Relaxed structures from a DFT study of Cu on Mo's site in free-standing monolayer 2H-MoTe2

They can include metastable forms and reference structures, such as a clean host or a free molecule. Learned potentials proposed many of the starting structures, and made any amorphous part.

A slab (CuMo35Te72, charge -2, net moment 5 μB), relaxed in HSE06:
108
Lattice="21.0747 0 0 -10.5374 18.2512 0 0 0 20" pbc="T T F"
Te -8.549 17.103 8.008
Te -6.915 14.114 8.141
Te -5.143 17.182 8.142
Te 1.733 5.161 8.238
Te -3.452 14.16 8.244
Te 6.934 14.169 8.237
Te 3.441 2.04 8.313
Te 7.024 2.02 8.26
Te 10.553 2.029 8.289
Te 14.078 2.019 8.338
Te 15.827 5.05 8.338
Te -1.746 5.092 8.324
Te 5.246 5.083 8.276
Te 8.777 5.068 8.286
Te 12.306 5.063 8.303
Te -3.506 8.104 8.3
Te -0.007 8.129 8.312
Te 3.507 8.131 8.285
Te 7.021 8.114 8.268
Te 10.536 8.116 8.286
Te 14.057 8.098 8.289
Te -5.241 11.123 8.267
Te -1.736 11.142 8.274
Te 5.249 11.149 8.285
Te 1.753 11.156 8.277
Te 8.758 11.166 8.276
Te 12.299 11.158 8.26
Te 0.02 14.184 8.274
Te 3.494 14.192 8.312
Te 10.492 14.251 8.313
Te -1.716 17.229 8.266
Te 1.766 17.235 8.3
Te 5.254 17.217 8.323
Te 17.614 1.998 8.429
Te 0.038 2.022 8.478
Te 8.805 17.207 8.476
Mo -8.59 15.133 9.925
Mo -6.864 18.124 9.925
Mo 5.283 3.049 10.038
Mo -6.989 12.164 10.033
Mo 10.539 12.151 10.038
Mo -5.22 15.181 9.991
Mo -3.49 18.221 10.034
Mo 10.545 0 10.074
Mo 8.778 3.027 10.059
Mo 12.292 3.037 10.093
Mo 15.806 3.042 10.144
Mo 1.772 3.297 10.122
Mo -3.501 6.114 10.114
Mo 0.012 6.124 10.115
Mo 3.489 6.117 10.073
Mo 7.011 6.096 10.06
Mo 10.536 6.084 10.069
Mo 14.053 6.088 10.093
Mo -5.265 9.119 10.074
Mo -1.764 9.147 10.085
Mo 5.273 9.123 10.065
Mo 8.764 9.132 10.06
Mo 12.305 9.135 10.059
Mo 1.758 9.154 10.079
Mo -3.487 12.152 10.051
Mo 0.006 12.164 10.071
Mo 3.489 12.152 10.079
Mo 6.985 12.172 10.073
Mo 8.568 15.069 10.122
Mo -1.73 15.196 10.051
Mo 1.734 15.206 10.085
Mo 5.24 15.179 10.115
Mo 3.492 18.227 10.114
Mo -1.744 3.18 10.187
Mo 6.912 18.171 10.186
Cu 20.476 0.345 10.355
Te -8.942 17.33 11.485
Te 3.486 1.936 11.739
Te 10.604 14.264 11.739
Te 7.006 2.004 11.827
Te 5.256 5.056 11.835
Te 8.766 5.064 11.839
Te 10.535 8.128 11.838
Te -5.262 11.164 11.839
Te 8.787 11.171 11.836
Te 12.305 11.182 11.827
Te -6.976 14.205 11.827
Te -3.504 14.19 11.817
Te -5.253 17.19 11.826
Te -1.762 17.226 11.839
Te 10.519 2.026 11.862
Te 14.032 2.019 11.896
Te 17.576 2.02 11.922
Te 12.283 5.076 11.868
Te 15.805 5.09 11.896
Te -3.52 8.147 11.884
Te 3.522 8.136 11.858
Te 7.027 8.111 11.853
Te 14.042 8.128 11.862
Te 0.001 8.163 11.875
Te 5.253 11.133 11.857
Te -1.756 11.171 11.864
Te 1.746 11.16 11.875
Te -0.015 14.187 11.864
Te 3.468 14.169 11.875
Te 1.722 17.226 11.883
Te 0.049 2.242 11.992
Te -1.757 5.178 11.953
Te 1.781 5.2 11.97
Te 6.925 14.109 11.97
Te 8.621 17.087 11.992
Te 5.175 17.184 11.953

A slab (CuMo35Te72, charge -2, net moment 1 μB), relaxed in HSE06:
108
Lattice="21.0747 0 0 -10.5374 18.2512 0 0 0 20" pbc="T T F"
Te -8.554 17.123 8.04
Te 7.026 2.016 8.25
Te 1.729 5.12 8.229
Te -5.237 11.131 8.239
Te -1.732 11.141 8.248
Te 12.303 11.168 8.248
Te -6.933 14.136 8.164
Te -3.458 14.164 8.229
Te 0.021 14.179 8.249
Te 6.961 14.196 8.228
Te -5.158 17.192 8.159
Te -1.717 17.222 8.241
Te 3.476 2.024 8.282
Te 10.542 2.028 8.263
Te 14.057 2.021 8.309
Te -1.75 5.086 8.278
Te 5.248 5.074 8.266
Te 8.773 5.071 8.264
Te 12.298 5.069 8.277
Te 15.816 5.066 8.307
Te -3.506 8.111 8.267
Te -0.001 8.112 8.29
Te 3.512 8.116 8.266
Te 7.023 8.115 8.25
Te 10.533 8.123 8.263
Te 14.051 8.111 8.261
Te 1.761 11.148 8.25
Te 5.262 11.151 8.263
Te 8.767 11.177 8.265
Te 3.506 14.192 8.29
Te 10.521 14.248 8.287
Te 1.756 17.232 8.268
Te 5.238 17.219 8.272
Te 17.569 2.025 8.387
Te 0.006 1.946 8.513
Te 8.832 17.279 8.532
Mo 5.28 3.041 10.03
Mo 8.778 3.034 10.04
Mo 7.012 6.096 10.043
Mo 10.531 6.091 10.046
Mo -5.263 9.126 10.045
Mo 5.276 9.123 10.045
Mo 8.766 9.136 10.041
Mo 12.299 9.14 10.038
Mo -3.482 12.149 10.029
Mo -6.973 12.155 10.021
Mo 0.014 12.157 10.044
Mo 10.545 12.171 10.028
Mo -8.62 15.144 9.957
Mo -5.213 15.182 9.99
Mo -1.726 15.192 10.03
Mo -6.862 18.156 9.956
Mo -3.47 18.216 10.024
Mo 0.004 18.246 10.048
Mo 12.277 3.04 10.064
Mo 15.78 3.057 10.11
Mo 1.795 3.222 10.094
Mo -3.494 6.12 10.079
Mo -0.001 6.092 10.086
Mo 3.482 6.097 10.054
Mo 14.045 6.101 10.063
Mo -1.762 9.142 10.055
Mo 1.766 9.144 10.053
Mo 3.498 12.146 10.053
Mo 6.993 12.19 10.052
Mo 8.631 15.085 10.098
Mo 1.736 15.205 10.057
Mo 5.253 15.202 10.088
Mo 3.484 18.216 10.081
Mo -1.81 3.206 10.165
Mo 6.832 18.213 10.155
Cu 20.435 0.362 10.358
Te -8.847 17.289 11.529
Te 3.514 1.952 11.77
Te 7.018 2.005 11.812
Te 10.517 2.024 11.838
Te 5.258 5.056 11.82
Te 8.768 5.068 11.821
Te 12.281 5.08 11.838
Te 0.004 8.145 11.838
Te 3.522 8.123 11.834
Te 7.028 8.114 11.835
Te 10.535 8.13 11.82
Te 14.043 8.135 11.835
Te 5.262 11.14 11.834
Te -5.248 11.157 11.823
Te -1.747 11.163 11.837
Te 1.753 11.152 11.848
Te 8.787 11.178 11.816
Te 12.31 11.18 11.809
Te -6.961 14.185 11.813
Te -3.49 14.182 11.804
Te -0.006 14.18 11.837
Te 3.481 14.172 11.841
Te 10.604 14.248 11.767
Te -5.218 17.19 11.82
Te -1.746 17.217 11.826
Te 14.016 2.018 11.861
Te 17.523 2.047 11.905
Te -0.004 2.198 11.938
Te 1.761 5.148 11.929
Te 15.798 5.104 11.86
Te -1.77 5.185 11.939
Te -3.519 8.148 11.851
Te 6.953 14.15 11.933
Te 1.72 17.223 11.855
Te 5.161 17.189 11.944
Te 8.608 17.144 11.96

A slab (CuMo35Te72, charge +2, net moment 3 μB), relaxed in HSE06:
108
Lattice="21.0747 0 0 -10.5374 18.2512 0 0 0 20" pbc="T T F"
Te 6.959 14.152 8.117
Te 5.197 17.203 8.117
Te 3.547 2.048 8.22
Te 7.046 2.031 8.214
Te 10.539 2.037 8.197
Te 14.034 2.017 8.223
Te 17.537 2.062 8.209
Te -1.752 5.144 8.153
Te 1.774 5.142 8.156
Te 5.281 5.088 8.213
Te 8.788 5.074 8.212
Te 12.295 5.073 8.212
Te 15.802 5.089 8.217
Te -3.518 8.126 8.211
Te 0.004 8.126 8.228
Te 3.524 8.127 8.21
Te 7.033 8.11 8.197
Te 10.54 8.112 8.212
Te 14.048 8.111 8.197
Te -5.259 11.143 8.21
Te 5.259 11.136 8.204
Te 8.763 11.146 8.223
Te 12.308 11.142 8.217
Te -1.749 11.158 8.204
Te 1.753 11.158 8.199
Te -6.96 14.163 8.153
Te -3.498 14.193 8.228
Te 0.002 14.191 8.199
Te 3.513 14.196 8.248
Te 10.554 14.157 8.208
Te -5.198 17.217 8.156
Te -1.738 17.24 8.21
Te 1.735 17.238 8.204
Te -0.003 2.14 8.303
Te -8.686 17.18 8.304
Te 8.795 17.246 8.606
Mo 10.54 0.022 10
Mo 17.261 0.026 10
Cu 0.595 0.346 10
Mo 8.797 3.041 10
Mo 12.281 3.037 10
Mo 5.298 3.059 10.001
Mo 15.786 3.056 10
Mo -1.844 3.212 10
Mo 1.841 3.21 10
Mo -3.484 6.096 10.001
Mo 0.007 6.064 10
Mo 3.504 6.099 10
Mo 7.031 6.099 10
Mo 10.542 6.087 10.001
Mo 14.05 6.102 10.001
Mo -1.766 9.141 10.001
Mo 1.771 9.144 10
Mo 5.288 9.119 10
Mo 8.771 9.118 10
Mo 12.309 9.118 10.001
Mo 15.793 9.119 10.001
Mo 3.511 12.136 10
Mo 10.54 12.145 10
Mo -7 12.187 10.001
Mo -3.504 12.152 10.001
Mo 0.005 12.171 10.001
Mo 6.984 12.194 10
Mo 8.653 14.935 10
Mo -8.678 15.05 10
Mo -5.283 15.227 10.001
Mo -1.733 15.214 10
Mo 1.727 15.224 10
Mo 5.332 15.246 10
Mo -6.837 18.242 10
Mo -3.504 18.236 10
Mo 3.514 18.204 10
Te 8.795 17.246 11.393
Te -0.004 2.14 11.697
Te -8.686 17.18 11.696
Te 3.547 2.048 11.781
Te 7.046 2.031 11.787
Te 10.539 2.037 11.804
Te 14.034 2.016 11.778
Te 17.537 2.062 11.792
Te -1.752 5.143 11.849
Te 1.774 5.142 11.845
Te 5.281 5.088 11.788
Te 8.788 5.074 11.789
Te 12.295 5.073 11.789
Te 15.802 5.089 11.784
Te -3.518 8.126 11.791
Te 0.004 8.126 11.774
Te 3.524 8.127 11.791
Te 7.033 8.11 11.804
Te 10.54 8.112 11.789
Te 14.048 8.111 11.805
Te -5.259 11.143 11.791
Te 5.259 11.136 11.797
Te 8.763 11.147 11.778
Te 12.308 11.142 11.784
Te -1.749 11.159 11.797
Te 1.753 11.158 11.802
Te -6.96 14.164 11.849
Te -3.498 14.193 11.774
Te 0.002 14.191 11.802
Te 3.513 14.196 11.752
Te 10.554 14.157 11.792
Te -5.198 17.217 11.845
Te -1.738 17.24 11.791
Te 1.736 17.239 11.796
Te 6.959 14.152 11.883
Te 5.197 17.203 11.883

A slab (CuMo35Te72, charge +1, net moment 2 μB), relaxed in HSE06:
108
Lattice="21.0747 0 0 -10.5374 18.2512 0 0 0 20" pbc="T T F"
Te 6.943 14.136 8.114
Te 5.192 17.208 8.134
Te 7.037 2.029 8.236
Te 10.538 2.037 8.213
Te 14.04 2.027 8.218
Te 17.558 2.05 8.214
Te -1.744 5.121 8.182
Te 1.766 5.117 8.194
Te 5.277 5.079 8.24
Te 8.787 5.075 8.229
Te 12.298 5.077 8.22
Te 15.81 5.085 8.227
Te -3.513 8.118 8.223
Te 0.004 8.114 8.246
Te 3.519 8.116 8.224
Te 7.033 8.111 8.21
Te 10.544 8.12 8.226
Te 14.051 8.114 8.211
Te -5.259 11.143 8.228
Te 1.747 11.148 8.21
Te 5.254 11.131 8.211
Te -1.752 11.151 8.216
Te 8.775 11.155 8.22
Te 12.312 11.158 8.222
Te -6.952 14.171 8.159
Te -3.499 14.193 8.243
Te -0.005 14.187 8.211
Te 3.49 14.184 8.224
Te 10.549 14.204 8.244
Te -5.22 17.217 8.193
Te -1.746 17.24 8.226
Te 1.733 17.237 8.207
Te 3.53 2.038 8.272
Te 8.642 17.15 8.251
Te 0.004 2.068 8.359
Te -8.753 17.216 8.375
Mo 10.542 0.015 10.008
Mo 8.796 3.041 10.016
Mo 12.29 3.043 10.006
Mo 15.797 3.048 10.002
Mo 5.299 3.056 10.032
Mo -1.828 3.185 10.027
Mo -3.484 6.091 10.014
Mo 0.008 6.063 10.026
Mo 3.501 6.098 10.022
Mo 7.033 6.102 10.016
Mo 10.546 6.09 10.01
Mo 14.053 6.098 10.01
Mo -1.765 9.136 10.014
Mo 1.77 9.138 10.014
Mo 5.283 9.116 10.009
Mo 8.772 9.128 10.006
Mo 12.312 9.133 10.009
Mo 15.8 9.113 10.012
Mo 3.502 12.145 10.001
Mo -7.001 12.19 10.014
Mo -3.499 12.152 10.014
Mo 0.002 12.164 10.009
Mo 6.991 12.182 9.995
Mo 10.545 12.15 10.001
Mo -8.626 15.066 10.026
Mo 8.62 15.052 9.961
Mo -5.273 15.216 10.025
Mo -1.734 15.212 10.013
Mo 1.734 15.215 10
Mo 5.285 15.215 9.98
Mo -6.851 18.232 10.049
Mo -3.503 18.238 10.022
Mo 3.502 18.225 9.994
Mo 6.833 18.246 9.963
Cu 0.499 0.3 10.116
Mo 1.824 3.196 10.05
Te 8.797 17.24 11.514
Te 10.511 14.212 11.749
Te 3.546 2.047 11.82
Te 7.053 2.028 11.81
Te 10.548 2.035 11.806
Te 14.044 2.017 11.783
Te 17.546 2.012 11.782
Te 0.006 2.153 11.778
Te 5.284 5.092 11.807
Te 8.793 5.078 11.799
Te 12.299 5.073 11.797
Te 15.807 5.075 11.791
Te -3.516 8.12 11.804
Te 0.003 8.126 11.791
Te 3.525 8.13 11.805
Te 7.036 8.121 11.81
Te 10.542 8.123 11.792
Te 14.048 8.113 11.809
Te -5.259 11.14 11.798
Te 5.261 11.146 11.793
Te -1.747 11.154 11.809
Te 1.756 11.158 11.806
Te 8.769 11.163 11.782
Te 12.302 11.161 11.794
Te -3.489 14.187 11.792
Te 0.008 14.189 11.804
Te 3.507 14.194 11.763
Te 6.961 14.168 11.841
Te -8.679 17.174 11.759
Te -1.731 17.238 11.803
Te 1.748 17.236 11.795
Te 5.224 17.208 11.82
Te -1.757 5.128 11.864
Te 1.774 5.149 11.871
Te -6.952 14.156 11.886
Te -5.189 17.208 11.87

A slab (CuMo35Te72, charge +1, net moment 4 μB), relaxed in HSE06:
108
Lattice="21.0747 0 0 -10.5374 18.2512 0 0 0 20" pbc="T T F"
Te 3.517 2.043 8.223
Te 7.032 2.027 8.217
Te 10.538 2.035 8.205
Te 14.044 2.026 8.218
Te 17.558 2.042 8.223
Te -1.76 5.148 8.153
Te 1.761 5.148 8.153
Te 5.265 5.086 8.222
Te 8.781 5.071 8.215
Te 12.295 5.07 8.215
Te 15.81 5.086 8.222
Te -3.519 8.135 8.208
Te 0 8.133 8.233
Te 3.519 8.136 8.208
Te 7.028 8.111 8.205
Te 10.538 8.109 8.218
Te 14.048 8.111 8.205
Te -5.263 11.147 8.214
Te 5.263 11.147 8.214
Te 8.773 11.143 8.219
Te 12.302 11.143 8.218
Te -1.752 11.165 8.205
Te 1.753 11.165 8.205
Te -6.977 14.161 8.165
Te -3.505 14.196 8.229
Te 0 14.199 8.207
Te 3.506 14.196 8.229
Te 6.978 14.161 8.166
Te 10.537 14.17 8.23
Te -5.224 17.211 8.161
Te -1.746 17.243 8.214
Te 1.747 17.243 8.213
Te 5.225 17.211 8.162
Te -8.726 17.203 8.305
Te 8.728 17.203 8.305
Te 0 2.116 8.357
Mo 10.538 0.017 10.002
Mo 8.788 3.038 10.002
Mo 12.288 3.038 10.002
Mo 5.281 3.051 10.002
Mo 15.795 3.051 10.002
Mo -1.84 3.226 9.999
Mo 1.841 3.226 9.999
Mo -3.489 6.116 10.001
Mo 0 6.07 10
Mo 3.49 6.116 10.001
Mo 7.026 6.096 10.002
Mo 10.538 6.081 10.003
Mo 14.05 6.096 10.002
Mo 5.28 9.123 10.003
Mo 8.771 9.119 10.003
Mo 12.304 9.119 10.003
Mo 15.796 9.123 10.002
Mo -1.772 9.15 10.002
Mo 1.772 9.151 10.002
Mo 10.538 12.141 10.005
Mo -7.008 12.175 10.004
Mo -3.506 12.158 10.003
Mo 0 12.176 10.002
Mo 3.507 12.158 10.003
Mo 7.008 12.175 10.004
Mo -8.683 15.075 10.006
Mo 8.684 15.076 10.006
Mo -5.286 15.219 10.003
Mo -1.741 15.218 10.002
Mo 1.742 15.218 10.002
Mo 5.287 15.218 10.004
Cu 10.537 17.71 10.013
Mo -6.864 18.242 10.004
Mo -3.518 18.233 10.002
Mo 3.519 18.234 10.002
Mo 6.867 18.242 10.004
Te 0 2.104 11.63
Te -8.718 17.199 11.711
Te 8.72 17.199 11.713
Te 3.515 2.045 11.78
Te 7.031 2.027 11.786
Te 10.538 2.035 11.799
Te 14.045 2.027 11.787
Te 17.56 2.045 11.781
Te -1.758 5.145 11.847
Te 1.76 5.145 11.847
Te 5.265 5.086 11.782
Te 8.78 5.07 11.789
Te 12.295 5.07 11.789
Te 15.811 5.086 11.782
Te -3.518 8.134 11.796
Te 0 8.131 11.77
Te 3.519 8.134 11.796
Te 7.027 8.11 11.801
Te 10.538 8.108 11.788
Te 14.048 8.11 11.8
Te -5.262 11.146 11.792
Te 5.262 11.146 11.792
Te 8.772 11.142 11.789
Te 12.303 11.142 11.789
Te -1.752 11.165 11.799
Te 1.752 11.165 11.799
Te -6.975 14.16 11.844
Te -3.504 14.195 11.777
Te 0 14.199 11.798
Te 3.504 14.195 11.777
Te 6.976 14.16 11.844
Te 10.538 14.169 11.782
Te -5.222 17.212 11.845
Te -1.746 17.244 11.791
Te 1.747 17.244 11.791
Te 5.223 17.212 11.845

A slab (CuMo35Te72, net moment 3 μB), relaxed in HSE06:
108
Lattice="21.0747 0 0 -10.5374 18.2512 0 0 0 20" pbc="T T F"
Te -1.757 5.174 8.136
Te 5.212 17.193 8.137
Te 3.497 2.029 8.229
Te 7.022 2.022 8.216
Te 10.537 2.029 8.199
Te 14.054 2.02 8.213
Te 5.257 5.078 8.216
Te 8.777 5.064 8.212
Te 12.3 5.062 8.216
Te 15.821 5.081 8.216
Te 1.751 5.151 8.156
Te -3.517 8.138 8.205
Te 0.001 8.14 8.225
Te 3.515 8.13 8.204
Te 7.023 8.102 8.203
Te 10.538 8.102 8.211
Te 14.052 8.104 8.201
Te -5.254 11.139 8.201
Te 5.256 11.137 8.203
Te 8.768 11.134 8.212
Te 12.308 11.135 8.214
Te -1.75 11.164 8.199
Te 1.749 11.162 8.201
Te -6.966 14.144 8.157
Te 6.97 14.15 8.164
Te 10.535 14.148 8.214
Te -3.498 14.187 8.221
Te -0.001 14.194 8.198
Te 3.497 14.184 8.219
Te -5.225 17.2 8.154
Te -1.75 17.238 8.209
Te 1.746 17.238 8.216
Te 17.584 2.024 8.257
Te -8.719 17.177 8.268
Te 8.717 17.19 8.27
Te -0.018 2.103 8.397
Mo 10.531 0.015 9.996
Mo 5.269 3.047 9.997
Mo 8.787 3.031 9.996
Mo 12.288 3.024 9.996
Mo 15.792 3.053 9.998
Mo 1.824 3.236 10.003
Mo -1.811 3.291 10.002
Mo -3.486 6.123 9.998
Mo -0.005 6.092 9.999
Mo 3.49 6.115 9.998
Mo 7.018 6.084 9.997
Mo 10.536 6.075 9.996
Mo 14.061 6.089 9.997
Mo 1.769 9.149 9.997
Mo 5.273 9.119 9.997
Mo 8.771 9.108 9.995
Mo 12.305 9.107 9.995
Mo 15.799 9.125 9.996
Mo -1.767 9.154 9.997
Mo 3.504 12.15 9.996
Mo 10.537 12.127 9.992
Mo -6.987 12.157 9.994
Mo -3.504 12.15 9.995
Mo -0.002 12.176 9.996
Mo 6.992 12.157 9.994
Mo -8.68 15.048 9.988
Mo 8.688 15.063 9.989
Mo -5.27 15.212 9.993
Mo -1.738 15.21 9.996
Mo 1.737 15.205 9.996
Mo 5.261 15.213 9.994
Cu 10.538 17.507 9.977
Mo -6.879 18.216 9.992
Mo -3.524 18.225 9.995
Mo 3.528 18.225 9.996
Mo 6.852 18.174 9.993
Te -0.017 2.122 11.625
Te 17.581 2.02 11.738
Te -8.732 17.183 11.701
Te 8.732 17.197 11.701
Te 3.5 2.023 11.765
Te 7.023 2.02 11.776
Te 10.537 2.029 11.794
Te 14.053 2.019 11.78
Te 5.258 5.077 11.779
Te 8.778 5.063 11.781
Te 12.299 5.062 11.777
Te 15.819 5.081 11.779
Te 1.753 5.154 11.845
Te -3.518 8.14 11.79
Te 0.001 8.142 11.771
Te 3.516 8.132 11.791
Te 7.024 8.103 11.79
Te 10.538 8.103 11.78
Te 14.051 8.105 11.791
Te -5.256 11.141 11.79
Te 5.258 11.139 11.788
Te 8.77 11.137 11.775
Te 12.307 11.137 11.774
Te -1.75 11.165 11.794
Te 1.75 11.163 11.792
Te -6.971 14.148 11.827
Te -3.501 14.188 11.769
Te -0.001 14.195 11.794
Te 3.498 14.184 11.772
Te 6.974 14.153 11.821
Te 10.535 14.152 11.766
Te -5.228 17.199 11.833
Te -1.751 17.237 11.782
Te 1.747 17.238 11.777
Te -1.759 5.178 11.864
Te 5.215 17.192 11.852

A slab (CuMo35Te72, net moment 5 μB), relaxed in HSE06:
108
Lattice="21.0747 0 0 -10.5374 18.2512 0 0 0 20" pbc="T T F"
Te 3.518 2.031 8.22
Te 7.035 2.026 8.217
Te 10.542 2.033 8.208
Te 14.05 2.025 8.217
Te 17.568 2.032 8.223
Te -1.755 5.126 8.172
Te 1.765 5.124 8.174
Te 5.272 5.08 8.217
Te 8.786 5.073 8.214
Te 12.299 5.072 8.215
Te 15.813 5.08 8.217
Te -3.511 8.127 8.209
Te 0.005 8.126 8.224
Te 3.521 8.127 8.208
Te 7.032 8.114 8.208
Te 10.542 8.116 8.215
Te 14.053 8.114 8.208
Te -5.255 11.147 8.209
Te 5.265 11.148 8.209
Te -1.747 11.159 8.206
Te 1.757 11.159 8.206
Te 8.779 11.156 8.217
Te 12.306 11.155 8.217
Te -6.976 14.169 8.172
Te -3.497 14.193 8.223
Te 0.005 14.194 8.206
Te 3.509 14.193 8.224
Te 6.988 14.17 8.172
Te 10.544 14.199 8.222
Te -5.217 17.218 8.174
Te -1.738 17.237 8.208
Te 1.749 17.237 8.209
Te 5.228 17.217 8.172
Te 0.004 2.098 8.273
Te -8.717 17.206 8.271
Te 8.732 17.21 8.279
Cu 0.019 0.005 9.998
Mo 10.542 0.008 10
Mo 5.28 3.049 9.999
Mo 8.792 3.042 10
Mo 12.293 3.041 10
Mo 15.803 3.05 10
Mo -1.804 3.175 10
Mo 1.817 3.17 9.999
Mo -3.496 6.107 10
Mo 0.005 6.082 10
Mo 3.506 6.109 10
Mo 7.031 6.093 10
Mo 10.542 6.087 10
Mo 14.056 6.094 10
Mo -5.268 9.126 10
Mo -1.759 9.141 10
Mo 1.77 9.141 10
Mo 5.278 9.126 10
Mo 8.78 9.126 10
Mo 12.305 9.126 10
Mo -6.996 12.17 10
Mo -3.5 12.157 10
Mo 0.005 12.171 10
Mo 3.511 12.157 10
Mo 7.006 12.171 10
Mo 10.543 12.162 10
Mo -8.69 15.103 9.999
Mo 8.703 15.1 10
Mo -5.267 15.214 9.999
Mo -1.736 15.213 10
Mo 1.746 15.213 10
Mo 5.28 15.216 10
Mo -6.884 18.239 9.999
Mo -3.494 18.233 9.999
Mo 3.506 18.233 10
Mo 6.889 18.238 10
Te 0.004 2.097 11.725
Te -8.717 17.206 11.727
Te 8.732 17.21 11.721
Te 3.518 2.031 11.779
Te 7.035 2.026 11.782
Te 10.542 2.033 11.792
Te 14.051 2.025 11.782
Te 17.569 2.032 11.777
Te -1.755 5.126 11.827
Te 1.765 5.123 11.825
Te 5.272 5.08 11.782
Te 8.786 5.073 11.786
Te 12.299 5.072 11.785
Te 15.813 5.08 11.783
Te -3.511 8.127 11.791
Te 0.005 8.125 11.776
Te 3.521 8.127 11.791
Te 7.032 8.114 11.792
Te 10.542 8.116 11.785
Te 14.053 8.114 11.792
Te -5.255 11.147 11.791
Te 5.265 11.148 11.791
Te -1.747 11.159 11.793
Te 1.757 11.159 11.793
Te 8.779 11.156 11.782
Te 12.306 11.155 11.783
Te -6.976 14.169 11.827
Te -3.497 14.193 11.776
Te 0.005 14.194 11.794
Te 3.509 14.193 11.775
Te 6.988 14.17 11.828
Te 10.545 14.199 11.777
Te -5.218 17.218 11.825
Te -1.738 17.237 11.791
Te 1.749 17.237 11.791
Te 5.228 17.218 11.828

A slab (CuMo35Te72, net moment 3 μB), relaxed in HSE06:
108
Lattice="21.0747 0 0 -10.5374 18.2512 0 0 0 20" pbc="T T F"
Te 6.937 14.144 8.136
Te -6.957 14.173 8.143
Te 7.049 2.029 8.219
Te 10.548 2.033 8.207
Te 14.051 2.016 8.219
Te 17.573 2.019 8.232
Te 3.556 2.051 8.224
Te -1.742 5.127 8.161
Te 1.774 5.145 8.164
Te 5.28 5.093 8.22
Te 8.792 5.077 8.215
Te 12.303 5.072 8.216
Te 15.816 5.074 8.22
Te -3.513 8.119 8.214
Te 0.003 8.129 8.226
Te 3.52 8.133 8.205
Te 7.033 8.119 8.205
Te 10.543 8.123 8.219
Te 14.051 8.113 8.202
Te -5.262 11.147 8.219
Te 5.25 11.139 8.208
Te -1.753 11.155 8.202
Te 1.746 11.156 8.203
Te 8.767 11.163 8.219
Te 12.302 11.163 8.217
Te -3.493 14.19 8.224
Te -0.002 14.188 8.205
Te 3.489 14.184 8.226
Te -5.201 17.216 8.172
Te -1.734 17.237 8.208
Te 1.74 17.232 8.207
Te 5.202 17.195 8.155
Te 0.024 2.107 8.284
Te 10.535 14.218 8.259
Te -8.712 17.213 8.285
Te 8.72 17.184 8.385
Mo 10.544 0.008 10
Cu 0.651 0.378 10
Mo 8.805 3.045 10
Mo 12.299 3.038 10
Mo 15.803 3.043 10
Mo 5.306 3.065 10
Mo -1.796 3.189 10
Mo 1.848 3.214 10
Mo -3.482 6.089 10
Mo 0.002 6.083 10
Mo 3.505 6.124 10
Mo 7.039 6.105 10
Mo 10.548 6.09 10
Mo 14.059 6.096 10
Mo -1.763 9.144 10
Mo 1.769 9.144 10
Mo 5.275 9.123 10
Mo 8.774 9.135 10
Mo 12.314 9.132 10
Mo 15.799 9.115 10
Mo 3.496 12.147 10
Mo -7.008 12.196 10
Mo -3.496 12.155 10
Mo -0.004 12.164 10
Mo 6.981 12.173 10
Mo 10.537 12.152 10
Mo 8.597 15.041 10
Mo -8.627 15.101 10
Mo -5.266 15.204 10
Mo -1.734 15.213 10
Mo 1.732 15.211 10
Mo 5.266 15.203 10
Mo -6.849 18.246 10
Mo -3.484 18.229 10
Mo 3.5 18.218 10
Mo 6.826 18.215 10
Te 8.72 17.184 11.615
Te 0.024 2.107 11.717
Te 10.535 14.218 11.741
Te -8.711 17.213 11.715
Te 7.049 2.029 11.781
Te 10.549 2.033 11.793
Te 14.051 2.016 11.781
Te 17.573 2.019 11.768
Te 3.556 2.051 11.776
Te -1.742 5.127 11.839
Te 1.774 5.145 11.836
Te 5.28 5.093 11.78
Te 8.792 5.077 11.785
Te 12.303 5.072 11.784
Te 15.816 5.074 11.78
Te -3.513 8.119 11.786
Te 0.003 8.129 11.774
Te 3.52 8.133 11.795
Te 7.033 8.119 11.795
Te 10.543 8.123 11.781
Te 14.051 8.113 11.797
Te -5.262 11.147 11.781
Te 5.25 11.139 11.792
Te -1.753 11.155 11.798
Te 1.746 11.156 11.797
Te 8.767 11.163 11.781
Te 12.302 11.163 11.783
Te -3.493 14.19 11.776
Te -0.002 14.188 11.795
Te 3.489 14.184 11.774
Te -5.201 17.216 11.829
Te -1.734 17.237 11.793
Te 1.74 17.233 11.793
Te 5.202 17.195 11.845
Te 6.937 14.144 11.864
Te -6.957 14.173 11.857
